Relaxed crystal structures

BeGeAs2 (Pna21), relaxed in r2SCAN:
{"group": "Pna2_1", "cell": {"a": 6.601, "b": 7.603, "c": 6.301}, "sites": [["Be", "4a", 0.0849, 0.6248, 0.004], ["Ge", "4a", 0.0834, 0.1253, 0.0048], ["As", "4a", 0.0921, 0.1394, 0.3926], ["As", "4a", 0.0743, 0.6108, 0.3637]]}

Be2Ge2SbAs3 (C2), relaxed in r2SCAN:
{"group": "I2", "cell": {"a": 5.523, "b": 5.522, "c": 11.074, "beta": 89.96}, "sites": [["Sb", "2a", 0, 0.778, 0], ["As", "2b", 0.5, 0.2144, 0], ["As", "4c", 0.9743, 0.246, 0.2504], ["Be", "4c", 0.7351, 0.0094, 0.1308], ["Ge", "4c", 0.2609, 0.4826, 0.1282]]}

BeGeAs2 (Pca21), relaxed in r2SCAN:
{"group": "Pca2_1", "cell": {"a": 6.617, "b": 7.619, "c": 12.541}, "sites": [["Ge", "4a", 0.918, 0.8753, 0], ["Be", "4a", 0.9188, 0.3744, 0.0006], ["Ge", "4a", 0.2502, 0.3749, 0.2517], ["Be", "4a", 0.2501, 0.8755, 0.2507], ["As", "4a", 0.9264, 0.8889, 0.1951], ["As", "4a", 0.9082, 0.3609, 0.1819], ["As", "4a", 0.2586, 0.3897, 0.4452], ["As", "4a", 0.2394, 0.8606, 0.4297]]}

BeGeAs2 (P41212), relaxed in r2SCAN:
{"group": "P4_12_12", "cell": {"a": 6.614, "c": 7.629}, "sites": [["Ge", "4a", 0.1738, 0.1738, 0], ["Be", "4a", 0.8257, 0.8257, 0], ["As", "8b", 0.3023, 0.33, 0.7357]]}
